Relaxed crystal structures

Tb9Er9CrFe2Te6 (P-62m), relaxed in r2SCAN:
{"group": "P-62m", "cell": {"a": 8.253, "c": 12.235}, "sites": [["Er", "6i", 0.2364, 0, 0.175], ["Er", "3g", 0.236, 0, 0.5], ["Tb", "3f", 0.6022, 0, 0], ["Tb", "6i", 0.6009, 0, 0.3354], ["Cr", "1a", 0, 0, 0], ["Fe", "2e", 0, 0, 0.3374], ["Te", "4h", "1/3", "2/3", 0.1673], ["Te", "2d", "1/3", "2/3", 0.5]]}
